Relaxed structures from a DFT study of Si on Ge's site at the 30° Shockley partial in Ge (Fd-3m)

They can include metastable forms and reference structures, such as a clean host or a free molecule. Learned potentials proposed many of the starting structures, and made any amorphous part.

The defect in the dipole's cell (Ge575Si), relaxed in r2SCAN:
576
Lattice="21.4749 -19.7064 0.976 20.3655 19.7064 -0.8394 0 0 16.0607" pbc="T T T"
Ge 12.514 9.423 -0.337
Ge 28.774 10.246 -0.278
Ge 17.225 6.145 -0.163
Ge 26.494 6.961 -0.191
Ge 26.472 9.411 -0.199
Ge 14.854 10.236 -0.215
Ge 14.88 12.707 -0.19
Ge 21.946 2.86 -0.052
Ge 17.28 3.686 -0.094
Ge 24.25 3.685 -0.079
Ge 24.189 6.139 -0.137
Ge 19.547 6.958 -0.134
Ge 19.526 9.417 -0.149
Ge 21.846 10.233 -0.146
Ge 21.853 12.692 -0.115
Ge 17.221 13.517 -0.124
Ge 24.169 13.512 -0.143
Ge 24.205 15.969 -0.076
Ge 17.28 15.978 -0.045
Ge 19.621 16.808 -0.021
Ge 19.747 -0.417 0.086
Ge 15.199 0.404 0.072
Ge 22.045 0.404 0.063
Ge 12.935 -0.43 0.153
Ge 12.97 -2.902 0.286
Ge 26.89 -2.863 0.266
Ge 29.328 -6.947 0.425
Ge 10.748 -6.304 0.46
Ge 31.663 -6.089 0.527
Ge 10.741 -3.898 0.459
Ge 31.667 -3.592 0.465
Ge 8.412 -7.028 0.586
Ge 6.142 -2.897 0.702
Ge 34.036 -2.828 0.88
Ge 6.203 -0.411 0.878
Ge 3.947 0.427 0.977
Ge 41.293 -0.426 1.111
Ge 39.009 0.417 1.173
Ge 4.232 2.886 1.203
Ge 34.259 -0.378 1.349
Ge 6.602 3.687 1.282
Ge 6.648 6.155 1.368
Ge 34.552 3.77 1.501
Ge 34.584 6.208 1.54
Ge 8.997 6.941 1.579
Ge 11.347 10.271 1.641
Ge 32.239 3.018 1.749
Ge 13.712 6.137 1.747
Ge 29.962 7.001 1.678
Ge 29.947 9.441 1.699
Ge 9.6 -0.655 1.793
Ge 11.434 2.81 1.753
Ge 13.755 3.67 1.832
Ge 27.667 6.155 1.803
Ge 16.041 6.959 1.828
Ge 16.029 9.423 1.807
Ge 25.314 10.226 1.819
Ge 25.314 12.676 1.845
Ge 18.459 2.862 1.938
Ge 25.426 2.866 1.929
Ge 20.772 3.68 1.942
Ge 27.72 3.703 1.863
Ge 20.714 6.136 1.883
Ge 23.027 6.954 1.872
Ge 23.003 9.409 1.859
Ge 18.359 10.237 1.855
Ge 18.375 12.699 1.887
Ge 20.702 13.517 1.903
Ge 30.091 -0.391 2.017
Ge 25.555 0.411 2.017
Ge 20.753 15.976 1.978
Ge 23.076 16.806 1.957
Ge 16.287 -0.42 2.134
Ge 23.254 -0.417 2.06
Ge 11.748 0.382 2.133
Ge 18.587 0.408 2.091
Ge 18.764 -16.816 2.193
Ge 21.087 -15.986 2.172
Ge 21.138 -13.527 2.247
Ge 21.069 -3.69 2.209
Ge 16.421 -2.876 2.225
Ge 23.381 -2.871 2.213
Ge 16.526 -12.687 2.306
Ge 23.465 -12.708 2.263
Ge 16.525 -10.238 2.332
Ge 23.481 -10.246 2.296
Ge 18.836 -9.419 2.292
Ge 25.81 -9.432 2.344
Ge 18.813 -6.965 2.279
Ge 25.799 -6.967 2.323
Ge 14.173 -6.167 2.346
Ge 21.126 -6.146 2.268
Ge 14.129 -3.712 2.292
Ge 28.085 -3.679 2.319
Ge 28.127 -6.145 2.404
Ge 9.582 -3.012 2.433
Ge 30.405 -2.818 2.397
Ge 32.237 0.65 2.359
Ge 30.493 -10.279 2.51
Ge 11.896 -9.462 2.456
Ge 11.882 -7.023 2.48
Ge 32.843 -6.949 2.571
Ge 7.256 -6.22 2.611
Ge 7.277 -3.781 2.655
Ge 35.191 -6.161 2.782
Ge 7.578 0.374 2.802
Ge 35.236 -3.693 2.869
Ge 37.607 -2.895 2.947
Ge 2.83 -0.427 2.978
Ge 0.546 0.416 3.039
Ge 37.892 -0.437 3.173
Ge 35.636 0.403 3.272
Ge 7.801 2.823 3.271
Ge 35.698 2.888 3.449
Ge 10.176 6.081 3.624
Ge 33.422 7.001 3.567
Ge 10.172 3.584 3.686
Si 31.101 3.875 3.694
Ge 31.092 6.242 3.691
Ge 12.511 6.939 3.726
Ge 12.515 9.424 3.679
Ge 28.789 10.234 3.733
Ge 26.507 6.966 3.821
Ge 26.478 9.417 3.815
Ge 14.852 10.242 3.802
Ge 14.873 12.715 3.83
Ge 14.95 2.854 3.884
Ge 28.906 2.907 3.862
Ge 17.272 3.679 3.923
Ge 24.255 3.683 3.931
Ge 17.218 6.139 3.854
Ge 24.2 6.139 3.876
Ge 19.541 6.956 3.881
Ge 19.525 9.415 3.865
Ge 21.846 10.234 3.869
Ge 21.86 12.693 3.898
Ge 17.214 13.519 3.898
Ge 24.179 13.513 3.87
Ge 24.226 15.972 3.934
Ge 28.911 0.43 3.997
Ge 21.952 2.862 3.959
Ge 17.267 15.98 3.981
Ge 19.605 16.808 4.001
Ge 19.795 -0.414 4.088
Ge 26.646 -0.407 4.078
Ge 15.074 0.401 4.121
Ge 22.094 0.407 4.064
Ge 22.219 -16.818 4.172
Ge 17.635 -15.979 4.226
Ge 24.559 -15.988 4.195
Ge 17.594 -3.697 4.232
Ge 24.563 -3.692 4.245
Ge 19.896 -2.87 4.204
Ge 12.767 -0.456 4.232
Ge 17.672 -13.522 4.293
Ge 24.619 -13.526 4.275
Ge 19.987 -12.701 4.265
Ge 26.959 -12.715 4.341
Ge 19.994 -10.243 4.296
Ge 15.364 -9.428 4.35
Ge 22.314 -9.425 4.3
Ge 15.343 -6.977 4.341
Ge 22.294 -6.966 4.285
Ge 17.649 -6.152 4.288
Ge 24.616 -6.151 4.313
Ge 12.971 -2.904 4.308
Ge 26.878 -2.858 4.285
Ge 13.063 -10.273 4.432
Ge 26.986 -10.245 4.366
Ge 29.334 -6.947 4.439
Ge 29.325 -9.432 4.488
Ge 10.7 -6.175 4.484
Ge 31.673 -6.093 4.538
Ge 10.683 -3.712 4.491
Ge 31.685 -3.599 4.473
Ge 8.407 -7.024 4.601
Ge 6.185 -2.927 4.708
Ge 6.4 -0.46 4.824
Ge 34.073 -2.851 4.876
Ge 4.098 0.407 4.941
Ge 32.308 0.645 4.921
Ge 41.227 -0.426 5.172
Ge 38.941 0.415 5.246
Ge 4.255 2.876 5.206
Ge 34.446 -0.416 5.255
Ge 6.616 3.678 5.277
Ge 6.657 6.149 5.372
Ge 34.578 3.778 5.474
Ge 34.593 6.213 5.548
Ge 32.273 3.008 5.571
Ge 9.002 6.939 5.59
Ge 29.957 7.005 5.732
Ge 29.946 9.444 5.733
Ge 11.346 10.272 5.656
Ge 11.403 2.792 5.783
Ge 13.701 6.124 5.766
Ge 27.662 6.157 5.828
Ge 16.034 6.951 5.844
Ge 16.027 9.417 5.82
Ge 25.313 10.223 5.834
Ge 30.267 -0.363 5.925
Ge 18.464 2.863 5.95
Ge 25.421 2.867 5.946
Ge 13.737 3.652 5.852
Ge 27.714 3.705 5.863
Ge 20.716 6.137 5.895
Ge 23.029 6.954 5.882
Ge 23.002 9.407 5.872
Ge 18.358 10.231 5.869
Ge 18.38 12.693 5.899
Ge 25.308 12.672 5.866
Ge 20.707 13.515 5.914
Ge 20.775 3.681 5.954
Ge 20.761 15.975 5.986
Ge 23.087 16.807 5.963
Ge 16.325 -0.422 6.099
Ge 23.226 -0.418 6.108
Ge 18.615 0.409 6.073
Ge 25.516 0.412 6.082
Ge 18.752 -16.817 6.218
Ge 21.078 -15.984 6.195
Ge 21.066 -3.691 6.226
Ge 16.426 -2.878 6.231
Ge 23.377 -2.872 6.231
Ge 21.133 -13.525 6.266
Ge 16.532 -12.683 6.315
Ge 23.46 -12.702 6.282
Ge 16.527 -10.234 6.347
Ge 23.481 -10.24 6.312
Ge 18.838 -9.418 6.309
Ge 18.811 -6.964 6.299
Ge 25.807 -6.959 6.337
Ge 21.124 -6.147 6.286
Ge 14.135 -3.716 6.312
Ge 28.103 -3.66 6.329
Ge 11.574 0.356 6.256
Ge 11.897 -9.466 6.443
Ge 25.813 -9.425 6.361
Ge 11.887 -7.03 6.442
Ge 14.178 -6.17 6.354
Ge 28.139 -6.132 6.414
Ge 30.437 -2.799 6.398
Ge 30.494 -10.28 6.525
Ge 32.837 -6.947 6.591
Ge 7.248 -6.226 6.632
Ge 9.549 -3.001 6.582
Ge 7.254 -3.789 6.704
Ge 35.182 -6.157 6.808
Ge 35.223 -3.686 6.904
Ge 2.899 -0.425 6.934
Ge 7.391 0.412 6.926
Ge 37.585 -2.886 6.975
Ge 0.613 0.416 7.008
Ge 37.741 -0.417 7.24
Ge 9.529 -0.648 7.257
Ge 7.764 2.845 7.305
Ge 35.44 0.449 7.358
Ge 35.648 2.916 7.471
Ge 10.167 6.085 7.643
Ge 33.433 7.011 7.58
Ge 10.154 3.59 7.708
Ge 31.157 3.702 7.683
Ge 31.139 6.163 7.698
Ge 12.505 6.939 7.742
Ge 12.514 9.423 7.693
Ge 28.774 10.246 7.746
Ge 26.494 6.961 7.84
Ge 26.473 9.41 7.831
Ge 14.854 10.236 7.815
Ge 14.88 12.707 7.839
Ge 29.073 0.447 7.949
Ge 14.965 2.853 7.896
Ge 28.869 2.895 7.873
Ge 17.28 3.686 7.936
Ge 24.25 3.685 7.946
Ge 17.225 6.145 7.867
Ge 24.189 6.139 7.893
Ge 19.547 6.958 7.896
Ge 19.526 9.417 7.881
Ge 21.846 10.233 7.885
Ge 21.853 12.692 7.916
Ge 17.221 13.517 7.906
Ge 24.169 13.512 7.888
Ge 21.946 2.86 7.975
Ge 17.281 15.978 7.986
Ge 24.205 15.969 7.955
Ge 19.621 16.808 8.009
Ge 19.747 -0.417 8.116
Ge 26.766 -0.41 8.06
Ge 15.199 0.404 8.102
Ge 22.045 0.404 8.092
Ge 22.234 -16.817 8.179
Ge 17.609 -15.983 8.244
Ge 24.573 -15.99 8.199
Ge 17.586 -3.693 8.249
Ge 19.889 -2.871 8.221
Ge 12.935 -0.43 8.183
Ge 17.661 -13.524 8.311
Ge 24.626 -13.528 8.282
Ge 19.98 -12.704 8.283
Ge 19.994 -10.245 8.312
Ge 22.314 -9.425 8.316
Ge 22.298 -6.965 8.299
Ge 17.64 -6.149 8.305
Ge 24.621 -6.148 8.327
Ge 24.568 -3.688 8.258
Ge 12.97 -2.902 8.316
Ge 26.89 -2.863 8.297
Ge 26.966 -12.723 8.351
Ge 26.988 -10.25 8.379
Ge 13.051 -10.248 8.448
Ge 15.362 -9.429 8.366
Ge 15.334 -6.978 8.36
Ge 29.324 -9.432 8.502
Ge 29.328 -6.947 8.455
Ge 10.748 -6.305 8.489
Ge 10.741 -3.898 8.489
Ge 31.668 -3.592 8.495
Ge 8.412 -7.028 8.612
Ge 31.663 -6.089 8.557
Ge 6.142 -2.897 8.732
Ge 34.039 -2.833 8.91
Ge 6.203 -0.411 8.908
Ge 3.946 0.427 9.007
Ge 41.293 -0.426 9.141
Ge 39.009 0.417 9.203
Ge 4.232 2.886 9.234
Ge 6.601 3.687 9.313
Ge 34.262 -0.385 9.38
Ge 6.648 6.155 9.399
Ge 34.562 3.769 9.527
Ge 34.584 6.207 9.569
Ge 8.997 6.94 9.61
Ge 32.258 2.999 9.744
Ge 29.958 7.01 9.702
Ge 29.944 9.449 9.725
Ge 11.347 10.27 9.671
Ge 9.6 -0.655 9.824
Ge 11.435 2.81 9.783
Ge 13.712 6.137 9.777
Ge 27.667 6.155 9.835
Ge 16.029 9.424 9.838
Ge 25.315 10.226 9.849
Ge 13.755 3.67 9.862
Ge 27.711 3.701 9.89
Ge 20.714 6.136 9.913
Ge 16.041 6.959 9.858
Ge 23.027 6.954 9.902
Ge 23.003 9.409 9.889
Ge 18.359 10.237 9.885
Ge 18.375 12.699 9.918
Ge 25.314 12.675 9.875
Ge 20.702 13.517 9.934
Ge 30.091 -0.393 10.048
Ge 25.553 0.41 10.047
Ge 18.46 2.862 9.968
Ge 25.419 2.866 9.956
Ge 20.773 3.68 9.971
Ge 20.753 15.976 10.009
Ge 23.076 16.806 9.988
Ge 23.253 -0.417 10.09
Ge 18.587 0.408 10.121
Ge 18.761 -16.816 10.222
Ge 21.084 -15.986 10.202
Ge 21.068 -3.69 10.239
Ge 23.381 -2.872 10.243
Ge 16.287 -0.42 10.164
Ge 11.749 0.382 10.163
Ge 21.138 -13.527 10.277
Ge 16.526 -12.687 10.336
Ge 23.464 -12.709 10.294
Ge 23.481 -10.247 10.326
Ge 18.837 -9.419 10.322
Ge 18.813 -6.965 10.309
Ge 21.126 -6.146 10.298
Ge 14.129 -3.711 10.322
Ge 28.085 -3.68 10.349
Ge 16.422 -2.876 10.255
Ge 16.526 -10.237 10.362
Ge 25.81 -9.433 10.374
Ge 25.798 -6.968 10.353
Ge 14.173 -6.166 10.376
Ge 28.127 -6.146 10.434
Ge 30.405 -2.82 10.428
Ge 32.24 0.644 10.388
Ge 30.493 -10.279 10.54
Ge 11.897 -9.461 10.486
Ge 11.882 -7.022 10.51
Ge 9.582 -3.012 10.463
Ge 32.843 -6.949 10.601
Ge 7.257 -6.221 10.64
Ge 7.278 -3.782 10.684
Ge 35.192 -6.164 10.813
Ge 7.578 0.373 10.832
Ge 35.238 -3.697 10.899
Ge 37.607 -2.896 10.978
Ge 2.83 -0.427 11.008
Ge 0.546 0.416 11.069
Ge 37.893 -0.438 11.204
Ge 35.637 0.4 11.303
Ge 7.801 2.822 11.302
Ge 35.697 2.885 11.48
Ge 33.43 7.011 11.597
Ge 10.172 3.583 11.716
Ge 31.099 3.884 11.723
Ge 10.176 6.081 11.654
Ge 31.093 6.291 11.722
Ge 12.515 9.424 11.709
Ge 12.511 6.939 11.756
Ge 26.479 9.417 11.845
Ge 14.852 10.242 11.833
Ge 28.789 10.235 11.764
Ge 14.951 2.854 11.914
Ge 28.87 2.89 11.895
Ge 17.218 6.139 11.884
Ge 24.2 6.139 11.907
Ge 19.542 6.955 11.912
Ge 26.506 6.967 11.852
Ge 19.525 9.415 11.895
Ge 21.846 10.234 11.899
Ge 14.873 12.714 11.861
Ge 21.86 12.693 11.928
Ge 17.214 13.518 11.929
Ge 24.179 13.513 11.9
Ge 28.904 0.419 12.028
Ge 21.951 2.862 11.99
Ge 17.274 3.679 11.954
Ge 24.254 3.683 11.962
Ge 17.267 15.98 12.012
Ge 24.226 15.972 11.964
Ge 19.605 16.807 12.032
Ge 19.795 -0.414 12.118
Ge 26.64 -0.414 12.109
Ge 22.094 0.407 12.095
Ge 22.216 -16.818 12.202
Ge 24.557 -15.988 12.226
Ge 19.897 -2.869 12.235
Ge 15.074 0.401 12.152
Ge 17.634 -15.98 12.256
Ge 17.671 -13.523 12.324
Ge 24.619 -13.527 12.305
Ge 19.986 -12.702 12.295
Ge 19.993 -10.244 12.326
Ge 22.313 -9.427 12.33
Ge 22.292 -6.968 12.315
Ge 24.614 -6.154 12.344
Ge 17.651 -6.149 12.318
Ge 17.595 -3.695 12.263
Ge 24.56 -3.696 12.275
Ge 12.972 -2.904 12.339
Ge 26.874 -2.863 12.315
Ge 12.767 -0.456 12.262
Ge 26.959 -12.716 12.372
Ge 26.985 -10.245 12.396
Ge 15.368 -9.422 12.38
Ge 15.346 -6.972 12.372
Ge 13.069 -10.264 12.462
Ge 29.325 -9.432 12.518
Ge 29.334 -6.948 12.469
Ge 10.7 -6.174 12.514
Ge 10.683 -3.711 12.521
Ge 31.686 -3.6 12.504
Ge 8.407 -7.024 12.631
Ge 31.672 -6.094 12.568
Ge 6.186 -2.929 12.738
Ge 34.075 -2.856 12.907
Ge 6.4 -0.461 12.854
Ge 4.098 0.406 12.971
Ge 32.311 0.638 12.955
Ge 41.227 -0.426 13.203
Ge 4.254 2.876 13.236
Ge 34.448 -0.423 13.285
Ge 38.941 0.415 13.277
Ge 6.615 3.678 13.307
Ge 6.657 6.149 13.403
Ge 34.585 3.777 13.509
Ge 32.291 2.989 13.634
Ge 34.592 6.214 13.579
Ge 9.002 6.939 13.62
Ge 11.346 10.272 13.687
Ge 11.404 2.792 13.813
Ge 13.701 6.124 13.797
Ge 29.954 7.016 13.769
Ge 29.944 9.452 13.768
Ge 13.738 3.652 13.882
Ge 27.705 3.704 13.899
Ge 20.716 6.137 13.925
Ge 27.661 6.157 13.857
Ge 16.034 6.951 13.875
Ge 23.029 6.953 13.913
Ge 16.027 9.417 13.851
Ge 23.002 9.407 13.902
Ge 18.359 10.231 13.9
Ge 25.313 10.223 13.865
Ge 18.38 12.693 13.929
Ge 25.308 12.672 13.896
Ge 20.707 13.515 13.945
Ge 30.265 -0.366 13.955
Ge 18.465 2.863 13.981
Ge 25.414 2.867 13.98
Ge 20.777 3.681 13.986
Ge 20.761 15.975 14.016
Ge 23.087 16.807 13.993
Ge 16.325 -0.421 14.129
Ge 23.225 -0.419 14.138
Ge 18.615 0.409 14.103
Ge 25.515 0.411 14.112
Ge 18.75 -16.817 14.25
Ge 21.076 -15.985 14.226
Ge 21.133 -13.525 14.297
Ge 16.532 -12.683 14.345
Ge 23.459 -12.703 14.313
Ge 23.481 -10.241 14.342
Ge 18.838 -9.418 14.339
Ge 18.811 -6.964 14.329
Ge 21.124 -6.147 14.317
Ge 14.135 -3.715 14.343
Ge 21.065 -3.691 14.257
Ge 16.427 -2.877 14.262
Ge 23.376 -2.873 14.261
Ge 11.574 0.356 14.287
Ge 16.527 -10.234 14.377
Ge 25.812 -9.426 14.391
Ge 25.806 -6.96 14.367
Ge 14.179 -6.168 14.384
Ge 28.138 -6.133 14.445
Ge 28.102 -3.662 14.359
Ge 30.436 -2.802 14.428
Ge 11.897 -9.465 14.474
Ge 11.887 -7.028 14.473
Ge 30.494 -10.281 14.555
Ge 32.837 -6.948 14.622
Ge 9.549 -3.001 14.613
Ge 7.249 -6.227 14.664
Ge 7.255 -3.79 14.735
Ge 35.182 -6.157 14.84
Ge 35.223 -3.686 14.936
Ge 37.585 -2.886 15.005
Ge 2.899 -0.425 14.965
Ge 0.613 0.416 15.039
Ge 7.391 0.411 14.957
Ge 9.529 -0.649 15.288
Ge 37.741 -0.416 15.271
Ge 7.764 2.845 15.335
Ge 35.439 0.449 15.387
Ge 35.647 2.916 15.508
Ge 33.433 7.012 15.612
Ge 10.154 3.59 15.738
Ge 31.158 3.702 15.729
Ge 10.167 6.085 15.674
Ge 31.139 6.164 15.728
Ge 12.505 6.939 15.772
Ge 14.965 2.853 15.926
Ge 28.869 2.895 15.903
Ge 29.073 0.447 15.979
Ge 26.766 -0.411 16.089
Ge 22.234 -16.817 16.21
Ge 24.573 -15.99 16.23
Ge 17.609 -15.983 16.28
Ge 17.661 -13.524 16.342
Ge 24.626 -13.528 16.313
Ge 19.98 -12.704 16.313
Ge 19.994 -10.245 16.342
Ge 22.314 -9.425 16.347
Ge 22.298 -6.965 16.33
Ge 17.64 -6.149 16.335
Ge 17.586 -3.693 16.28
Ge 24.567 -3.688 16.288
Ge 19.889 -2.871 16.252
Ge 26.967 -12.723 16.381
Ge 26.987 -10.25 16.409
Ge 15.362 -9.429 16.396
Ge 15.334 -6.978 16.39
Ge 24.621 -6.148 16.358
Ge 13.051 -10.248 16.478
Ge 29.324 -9.432 16.532
